Relaxed surfaces of IrFe4Co3 (Im-3m)

Miller indices refer to the conventional cell with roughly a = 5.8 Å. A slab's termination, or an adsorbate's site, needn't be the most stable one. Unless it was free, the lattice is the bulk crystal's, which may come from another functional.

A (110) slab (9 Co, 12 Fe and 3 Ir atoms, net moment 55.7 μB), relaxed in r2SCAN with the first 8 atoms held:
24
Lattice="5.0165 0 0 -1.6722 4.7296 0 0 0 24.5598" pbc="T T F"
Ir 0 0 11.256
Fe 2.508 0 11.256
Fe -0.836 2.365 11.256
Co 1.672 2.365 11.256
Fe 0.836 1.182 13.304
Co 3.344 1.182 13.304
Co 0 3.547 13.304
Fe 2.508 3.547 13.304
Fe 2.508 0 7.145
Fe -0.836 2.365 7.145
Ir 1.672 2.365 7.214
Co 0 0 7.31
Fe 0.841 1.189 9.192
Co 3.349 1.179 9.222
Fe 2.503 3.54 9.192
Co -0.005 3.551 9.222
Co 0 0 15.329
Fe 2.508 0 15.354
Fe -0.836 2.365 15.354
Ir 1.672 2.365 15.36
Co 3.343 1.184 17.244
Co 0.002 3.546 17.244
Fe 0.802 1.134 17.425
Fe 2.543 3.596 17.425

A (211) slab (15 Co, 20 Fe and 5 Ir atoms, net moment 93.7 μB), relaxed in r2SCAN with the first 16 atoms held:
40
Lattice="5.0165 0 0 0 8.1918 0 0 0 24.9615" pbc="T T F"
Co 1.672 2.048 10.707
Fe 4.18 2.048 10.707
Co 1.672 6.144 10.707
Fe 4.18 6.144 10.707
Co 0 0 11.89
Fe 2.508 0 11.89
Ir 0 4.096 11.89
Fe 2.508 4.096 11.89
Fe 0.836 2.048 13.072
Co 3.344 2.048 13.072
Fe 0.836 6.144 13.072
Co 3.344 6.144 13.072
Ir 1.672 0 14.254
Fe 4.18 0 14.254
Co 1.672 4.096 14.254
Fe 4.18 4.096 14.254
Fe 4.17 0 7.215
Ir 1.571 4.096 7.256
Fe 4.096 4.096 7.26
Co 1.666 0 7.4
Fe 2.519 2.065 8.265
Fe 2.519 6.127 8.265
Co 4.999 2.034 8.365
Co 4.999 6.158 8.365
Fe 0.832 0 9.547
Ir 3.339 0 9.536
Fe 0.843 4.096 9.513
Co 3.357 4.096 9.554
Co 0.011 2.046 15.4
Fe 2.518 2.064 15.42
Co 0.011 6.146 15.4
Fe 2.518 6.128 15.42
Co 3.359 0 16.558
Fe 0.815 0 16.714
Fe 0.827 4.096 16.686
Ir 3.368 4.096 16.668
Co 1.722 2.043 17.57
Co 1.722 6.148 17.57
Fe 4.3 1.953 17.668
Fe 4.3 6.239 17.668

A (321) slab (21 Co, 28 Fe and 7 Ir atoms, net moment 130.6 μB), relaxed in r2SCAN with the first 20 atoms held:
56
Lattice="5.0165 0 0 -1.6722 12.5133 0 0 0 25.1568" pbc="T T F"
Co 1.672 0.894 11.03
Fe 4.18 0.894 11.03
Fe 0.836 7.15 11.03
Ir 3.344 7.15 11.03
Co 1.672 4.916 11.804
Fe 4.18 4.916 11.804
Fe 0.836 11.173 11.804
Co 3.344 11.173 11.804
Ir 0 2.681 12.578
Fe 2.508 2.681 12.578
Fe -0.836 8.938 12.578
Co 1.672 8.938 12.578
Fe 0.836 0.447 13.352
Co 3.344 0.447 13.352
Co 0 6.704 13.352
Fe 2.508 6.704 13.352
Fe 0.836 4.469 14.127
Co 3.344 4.469 14.127
Ir 0 10.726 14.127
Fe 2.508 10.726 14.127
Fe 2.486 12.037 7.211
Co 0.004 11.99 7.414
Ir 1.569 3.563 8.026
Fe 4.091 3.568 8.028
Fe 0.778 9.757 7.952
Co 3.319 9.874 8.097
Fe 2.507 1.372 8.633
Co -0.028 1.325 8.73
Fe -0.812 7.638 8.666
Co 1.671 7.648 8.87
Fe 2.523 5.39 9.381
Co -0.008 5.374 9.504
Fe -0.86 11.618 9.517
Ir 1.642 11.622 9.497
Fe 0.839 3.139 10.243
Co 3.352 3.13 10.28
Co -0.015 9.386 10.287
Fe 2.494 9.389 10.269
Co 1.692 2.235 14.88
Fe 4.2 2.239 14.911
Fe 0.836 8.482 14.88
Co 3.348 8.496 14.87
Co -1.63 12.51 15.631
Fe 2.539 0.017 15.654
Ir 1.661 6.254 15.714
Fe 4.147 6.227 15.763
Co 0.024 3.984 16.306
Co 1.695 10.286 16.388
Fe 2.536 4.004 16.45
Fe -0.854 10.257 16.539
Co 0.039 8.091 16.997
Fe 2.62 8.156 17.114
Ir 3.41 1.749 17.165
Fe 0.891 1.799 17.215
Co 0.054 12.104 17.759
Fe 2.651 12.002 17.858

A (100) slab (12 Co, 16 Fe and 4 Ir atoms, net moment 75.2 μB), relaxed in r2SCAN with the first 16 atoms held:
32
Lattice="5.7925 0 0 0 5.7925 0 0 0 24.4569" pbc="T T F"
Co 0 0 10.056
Co 2.896 0 10.056
Co 0 2.896 10.056
Ir 2.896 2.896 10.056
Fe 1.448 1.448 11.504
Fe 4.344 1.448 11.504
Fe 1.448 4.344 11.504
Fe 4.344 4.344 11.504
Ir 0 0 12.953
Co 2.896 0 12.953
Co 0 2.896 12.953
Co 2.896 2.896 12.953
Fe 1.448 1.448 14.401
Fe 4.344 1.448 14.401
Fe 1.448 4.344 14.401
Fe 4.344 4.344 14.401
Ir 0 0 7.191
Co 2.896 0 7.283
Co 0 2.896 7.283
Co 2.896 2.896 7.317
Fe 1.446 1.446 8.538
Fe 4.347 1.446 8.538
Fe 1.446 4.347 8.538
Fe 4.347 4.347 8.538
Co 0 0 15.756
Co 2.896 0 15.825
Co 0 2.896 15.825
Ir 2.896 2.896 15.944
Fe 1.313 1.313 17.221
Fe 4.479 1.313 17.221
Fe 1.313 4.479 17.221
Fe 4.479 4.479 17.221
